Relaxed structures from a DFT study of these cases:
- interstitial H in Fe (Im-3m); ferromagnetic
- a neutral Fe vacancy in Fe (Im-3m); ferromagnetic
- H trapped at a vacancy in Fe (Im-3m); ferromagnetic
- H migration by the interstitial mechanism in Fe (Im-3m); ferromagnetic

They can include metastable forms, forms that only their symmetry keeps from distorting, and reference structures, such as a clean host or a free molecule. Many lattices were held, and may come from another functional. Learned potentials proposed many of the starting structures, and made any amorphous part.

A supercell (108 Fe and 1 H atoms, net moment 245.5 μB), relaxed in RPBE:
109
Lattice="-8.5853 0 -8.5853 8.5853 -8.5853 0 -8.5853 -8.5853 0" pbc="T T T"
H -8.586 -15.741 -7.878
Fe -10.022 -12.869 -7.152
Fe -7.147 -12.869 -7.152
Fe -4.289 -12.876 -7.153
Fe -12.875 -10.018 -7.153
Fe -10.015 -10.015 -7.154
Fe -7.154 -10.015 -7.154
Fe -4.295 -10.018 -7.153
Fe -1.436 -10.024 -7.152
Fe -12.869 -7.154 -7.152
Fe -10.014 -7.154 -7.153
Fe -7.155 -7.154 -7.154
Fe -4.3 -7.154 -7.153
Fe -10.016 -4.295 -7.154
Fe -7.154 -4.294 -7.154
Fe -4.295 -4.291 -7.153
Fe -7.149 -1.44 -7.152
Fe -7.086 -15.739 -7.122
Fe -1.497 -7.154 -7.123
Fe -5.71 -14.303 -5.715
Fe -8.585 -11.445 -5.724
Fe -5.722 -11.445 -5.721
Fe -2.863 -11.449 -5.721
Fe -11.443 -8.586 -5.722
Fe -8.584 -8.586 -5.723
Fe -5.726 -8.586 -5.722
Fe -2.873 -8.591 -5.714
Fe 0 -8.595 -5.713
Fe -11.444 -5.723 -5.722
Fe -8.585 -5.724 -5.724
Fe -5.726 -5.723 -5.722
Fe -2.874 -5.717 -5.715
Fe 0 -5.715 -5.713
Fe -8.585 -2.864 -5.723
Fe -5.721 -2.864 -5.721
Fe -2.863 -2.86 -5.721
Fe -5.711 -0.006 -5.715
Fe -4.288 -15.74 -4.289
Fe -7.152 -12.877 -4.291
Fe -4.288 -12.875 -4.29
Fe -1.43 -12.877 -4.293
Fe -10.016 -10.018 -4.293
Fe -7.153 -10.018 -4.293
Fe -4.296 -10.018 -4.29
Fe -1.433 -10.018 -4.29
Fe 1.434 -10.018 -4.291
Fe -10.014 -7.154 -4.292
Fe -7.155 -7.154 -4.292
Fe -4.296 -7.154 -4.289
Fe -1.434 -7.154 -4.288
Fe 1.435 -7.154 -4.288
Fe -7.154 -4.291 -4.293
Fe -4.296 -4.29 -4.29
Fe -1.433 -4.292 -4.29
Fe -4.288 -1.433 -4.29
Fe -2.863 -14.307 -2.863
Fe -5.721 -11.451 -2.864
Fe -2.864 -11.444 -2.863
Fe 0 -11.442 -2.864
Fe -8.585 -8.589 -2.865
Fe -5.722 -8.587 -2.863
Fe -2.862 -8.586 -2.86
Fe 0 -8.584 -2.861
Fe 2.863 -8.586 -2.86
Fe -8.585 -5.72 -2.865
Fe -5.722 -5.722 -2.863
Fe -2.863 -5.723 -2.86
Fe 0.001 -5.725 -2.861
Fe 2.863 -5.723 -2.861
Fe -5.721 -2.859 -2.863
Fe -2.864 -2.866 -2.863
Fe 0.001 -2.866 -2.865
Fe -2.862 -0.002 -2.862
Fe -1.439 -15.74 -1.44
Fe -4.294 -12.877 -1.432
Fe -1.437 -12.866 -1.439
Fe 1.438 -12.866 -1.439
Fe -7.148 -10.028 -1.439
Fe -4.291 -10.018 -1.433
Fe -1.43 -10.013 -1.432
Fe 1.432 -10.013 -1.432
Fe 4.292 -10.017 -1.432
Fe -7.146 -7.156 -1.44
Fe -4.29 -7.153 -1.43
Fe -1.43 -7.154 -1.43
Fe 1.431 -7.155 -1.43
Fe 4.291 -7.154 -1.43
Fe -4.29 -4.291 -1.432
Fe -1.431 -4.296 -1.432
Fe 1.432 -4.295 -1.432
Fe -1.436 -1.443 -1.439
Fe 0.001 -14.24 -0.031
Fe -2.863 -11.444 0
Fe 0 -11.44 -0.001
Fe 2.864 -11.444 0
Fe -5.715 -8.592 -0.001
Fe -2.858 -8.585 0.001
Fe 0.001 -8.584 0.001
Fe 2.86 -8.585 0.001
Fe 5.716 -8.591 -0.002
Fe -5.714 -5.717 -0.001
Fe -2.859 -5.724 0.001
Fe 0.001 -5.725 0
Fe 2.86 -5.724 0
Fe 5.716 -5.718 -0.001
Fe -2.863 -2.865 0
Fe 0.001 -2.87 -0.001
Fe 2.864 -2.865 -0.001
Fe 0 -0.069 -0.032

A supercell (107 Fe and 1 H atoms, net moment 245.1 μB), relaxed in RPBE:
108
Lattice="-8.5853 0 -8.5853 8.5853 -8.5853 0 -8.5853 -8.5853 0" pbc="T T T"
Fe -7.199 -15.775 -7.189
Fe -10.018 -12.883 -7.152
Fe -7.153 -12.881 -7.152
Fe -4.292 -12.878 -7.156
Fe -12.879 -10.019 -7.152
Fe -10.017 -10.018 -7.153
Fe -7.153 -10.018 -7.153
Fe -4.289 -10.019 -7.152
Fe -1.389 -9.967 -7.204
Fe -12.879 -7.153 -7.152
Fe -10.017 -7.154 -7.153
Fe -7.153 -7.154 -7.153
Fe -4.289 -7.153 -7.153
Fe -1.388 -7.205 -7.204
Fe -10.018 -4.288 -7.152
Fe -7.153 -4.29 -7.152
Fe -4.292 -4.294 -7.156
Fe -7.199 -1.396 -7.189
Fe -5.728 -14.313 -5.727
Fe -2.861 -14.307 -5.721
Fe -8.586 -11.448 -5.722
Fe -5.723 -11.449 -5.722
Fe -2.86 -11.446 -5.725
Fe -11.446 -8.586 -5.722
Fe -8.585 -8.586 -5.725
Fe -5.723 -8.586 -5.723
Fe -2.851 -8.586 -5.734
Fe 0 -8.586 -5.687
Fe 2.856 -8.586 -5.726
Fe -8.586 -5.723 -5.722
Fe -5.723 -5.723 -5.722
Fe -2.86 -5.726 -5.726
Fe 0 -5.735 -5.735
Fe -8.585 -2.851 -5.735
Fe -5.728 -2.859 -5.727
Fe -2.861 -2.864 -5.721
Fe -4.292 -15.742 -4.292
Fe -7.159 -12.878 -4.292
Fe -4.293 -12.879 -4.292
Fe -1.428 -12.879 -4.292
Fe -10.018 -10.019 -4.288
Fe -7.153 -10.019 -4.289
Fe -4.292 -10.015 -4.293
Fe -1.433 -10.019 -4.297
Fe 1.432 -10.019 -4.295
Fe -10.018 -7.153 -4.288
Fe -7.153 -7.153 -4.29
Fe -4.292 -7.157 -4.293
Fe -1.433 -7.153 -4.297
Fe 1.432 -7.153 -4.296
Fe -7.159 -4.293 -4.293
Fe -4.293 -4.293 -4.293
Fe -1.428 -4.293 -4.293
Fe -4.292 -1.43 -4.292
Fe -5.723 -14.308 -2.863
Fe -2.86 -14.312 -2.859
Fe -5.728 -11.444 -2.858
Fe -2.861 -11.45 -2.864
Fe 0 -11.449 -2.863
Fe -8.584 -8.586 -2.898
Fe -5.729 -8.586 -2.859
Fe -2.861 -8.586 -2.863
Fe 0 -8.586 -2.86
Fe 2.863 -8.586 -2.862
Fe -8.585 -5.735 -2.85
Fe -5.728 -5.727 -2.858
Fe -2.86 -5.722 -2.864
Fe 0 -5.723 -2.863
Fe -5.723 -2.864 -2.863
Fe -2.86 -2.86 -2.86
Fe 0 -2.851 -2.85
Fe -2.851 -0.001 -2.852
Fe -1.388 -15.79 -1.381
Fe -4.292 -12.879 -1.429
Fe -1.433 -12.883 -1.433
Fe 1.432 -12.881 -1.433
Fe -7.199 -9.982 -1.396
Fe -4.294 -10.019 -1.433
Fe -1.432 -10.018 -1.432
Fe 1.432 -10.018 -1.432
Fe 4.297 -10.019 -1.433
Fe -7.198 -7.19 -1.396
Fe -4.293 -7.152 -1.433
Fe -1.432 -7.154 -1.432
Fe 1.432 -7.154 -1.432
Fe 4.297 -7.153 -1.433
Fe -4.292 -4.292 -1.429
Fe -1.433 -4.288 -1.433
Fe 1.432 -4.29 -1.433
Fe -1.388 -1.381 -1.381
Fe 0.001 -14.273 0
Fe 2.856 -14.312 0
Fe -2.861 -11.449 0
Fe 0 -11.446 0
Fe 2.862 -11.448 0
H -7.37 -8.586 0
Fe -5.679 -8.586 0
Fe -2.862 -8.586 0
Fe 0 -8.586 0
Fe 2.86 -8.586 0
Fe 5.686 -8.586 0
Fe -2.861 -5.722 0
Fe 0 -5.726 0
Fe 2.862 -5.724 0
Fe 5.734 -5.734 0
Fe -2.851 -2.852 0
Fe 0 -2.899 0
Fe 2.856 -2.859 0
